Relaxed surfaces of Sc3C2 (C2/m)

Miller indices refer to the conventional cell with roughly a = 14.6 Å, b = 3.4 Å, c = 6.7 Å, beta = 103.3°. A slab's termination, or an adsorbate's site, needn't be the most stable one. Unless it was free, the lattice is the bulk crystal's, which may come from another functional.

A (100) slab (8 C and 12 Sc atoms, net moment 0.4 μB), relaxed in r2SCAN:
20
Lattice="3.3456 0 0 0 6.692 0 0 0 26.8318" pbc="T T F"
C 0 0.122 7.56
Sc 1.673 1.586 7.655
Sc 1.673 5.349 7.665
Sc 0 0.119 9.837
C 1.673 1.803 9.872
C 1.673 5.133 9.886
Sc 0 3.482 9.973
Sc 1.673 1.947 12.101
Sc 1.673 4.967 12.232
C 0 3.411 12.315
C 1.673 5.245 14.517
Sc 0 3.689 14.6
Sc 0 0.017 14.731
C 0 3.523 16.946
Sc 1.673 5.174 16.859
C 0 0.161 16.96
Sc 1.673 1.846 16.995
Sc 0 0.378 19.177
Sc 0 3.307 19.166
C 1.673 1.842 19.271

A (40-1) slab (24 C and 36 Sc atoms), relaxed in r2SCAN:
60
Lattice="6.6912 0 0 1.6728 13.7537 0 0 0 25.194" pbc="T T F"
Sc 3.345 1.05 7.924
Sc 6.693 1.005 7.937
Sc 6.454 9.088 8.114
Sc 3.379 9.279 8.37
C 3.357 13.506 8.681
C 6.681 13.516 8.672
Sc 1.662 3.728 9.032
Sc 5.018 3.739 9.047
C 4.939 8.108 9.196
C 1.53 8.361 9.169
C 1.448 9.868 9.177
Sc 1.654 12.075 9.303
Sc 5.025 12.21 9.262
C 3.344 2.428 9.626
C 6.687 2.416 9.63
Sc 3.34 6.641 10.075
Sc 6.669 6.658 10.067
Sc 1.666 1.093 10.598
Sc 5.023 1.089 10.598
C 1.65 5.176 10.681
C 4.995 5.159 10.729
Sc 1.674 9.134 11.32
Sc 5.009 9.091 11.263
Sc 3.346 3.616 11.646
Sc 6.685 3.622 11.651
C 3.342 7.779 12.082
C 6.672 7.764 12.082
Sc 3.357 11.924 12.524
C 1.674 2.272 12.597
C 5.018 2.255 12.597
Sc 1.663 6.356 12.635
Sc 6.701 11.924 12.559
Sc 5.007 6.356 12.67
C 1.692 10.516 13.112
C 5.022 10.501 13.112
Sc 3.346 0.91 13.548
Sc 6.697 0.904 13.543
Sc 6.69 9.145 13.874
Sc 3.355 9.189 13.931
C 3.369 13.121 14.465
C 6.714 13.104 14.513
Sc 1.668 3.437 14.596
Sc 5.025 3.433 14.596
Sc 1.695 11.622 15.127
Sc 5.024 11.639 15.119
C 3.348 2.098 15.568
C 6.695 2.11 15.564
Sc 3.339 6.069 15.932
Sc 6.71 6.205 15.891
C 6.916 8.412 16.017
C 6.834 9.919 16.025
C 3.425 10.172 15.998
Sc 1.674 0.787 16.147
Sc 5.029 0.798 16.162
C 1.683 4.763 16.522
C 5.007 4.774 16.513
Sc 4.985 9.001 16.824
Sc 1.91 9.192 17.08
Sc 3.346 3.476 17.27
Sc 6.689 3.522 17.257

A (11-2) slab (20 C and 30 Sc atoms, net moment 9.6 μB), relaxed in r2SCAN:
50
Lattice="7.4173 0 0 2.9309 8.9981 0 0 0 24.6486" pbc="T T F"
Sc 6.88 5.328 7.431
Sc 5.16 8.472 7.364
C 3.007 1.491 7.626
Sc 3.47 3.653 7.623
C 8.834 4.51 7.629
Sc 5.135 0.553 7.696
Sc 0.806 2.173 7.74
Sc 9.51 6.8 7.738
C 7.225 7.432 7.731
C 2.955 8.949 7.66
Sc 3.015 1.609 9.821
C 3.813 3.789 9.854
Sc 7.519 7.53 9.904
Sc 7.354 0.021 9.964
C 5.111 0.701 10.023
C 8.148 2.248 9.97
Sc 1.553 4.453 9.979
Sc 4.302 5.956 10.011
C 2.206 6.734 9.961
Sc 5.908 2.849 10.083
Sc 5.385 0.772 12.229
Sc 3.765 3.885 12.153
C 4.584 6.019 12.243
Sc 8.106 2.275 12.314
C 1.509 4.484 12.324
Sc 2.329 6.694 12.334
C 2.974 8.983 12.324
C 5.851 2.95 12.405
Sc 5.05 8.196 12.419
Sc 6.67 5.083 12.496
Sc 6.134 3.012 14.637
Sc 4.527 6.119 14.566
C 5.325 8.267 14.626
Sc 2.916 1.438 14.744
C 0.813 2.234 14.688
Sc 8.883 4.516 14.669
C 2.287 6.72 14.679
Sc 3.081 8.948 14.684
C 6.622 5.179 14.794
Sc 7.42 7.359 14.828
C 3.211 1.537 16.918
Sc 0.925 2.169 16.91
Sc 9.629 6.795 16.908
C 0.063 0.02 16.989
C 1.601 4.458 17.02
Sc 6.965 5.316 17.026
C 7.429 7.478 17.023
Sc 5.3 8.416 16.953
Sc 3.556 3.64 17.218
Sc 5.275 0.497 17.285

A (20-1) slab (16 C and 24 Sc atoms, net moment 3.5 μB), relaxed in r2SCAN:
40
Lattice="6.6912 0 0 1.6728 8.7126 0 0 0 25.7335" pbc="T T F"
C 0.004 0.018 7.842
Sc 6.694 1.801 8.929
Sc 6.828 7.776 8.941
Sc 3.34 1.867 9.045
Sc 1.666 4.902 9.039
Sc 5.027 4.858 9.004
Sc 3.214 7.777 8.952
C 3.341 3.835 9.993
C 6.696 3.875 10.009
C 5.02 6.779 9.962
C 1.72 0.985 10.243
C 4.973 0.994 10.234
C 1.678 6.74 10.221
Sc 5.035 8.622 11.325
Sc 6.675 0.009 11.374
Sc 1.64 2.966 11.403
Sc 5.051 2.986 11.399
Sc 3.332 5.676 11.508
Sc 6.703 5.715 11.521
C 5.008 4.811 12.848
C 1.684 4.755 12.885
Sc 3.36 3.89 14.226
Sc 6.679 3.851 14.212
Sc 1.64 6.58 14.334
Sc 5.051 6.6 14.331
Sc 5.035 0.845 14.36
Sc 1.656 0.943 14.408
C 5.013 2.826 15.512
C 1.718 8.572 15.5
C 4.971 8.581 15.49
C 3.35 5.731 15.741
C 6.687 5.691 15.725
C 1.671 2.787 15.772
Sc 1.665 4.708 16.73
Sc 5.025 4.664 16.694
Sc 3.351 7.699 16.688
Sc 3.477 1.789 16.781
Sc 6.554 1.79 16.793
Sc 6.689 7.765 16.804
C 5.014 0.836 17.891
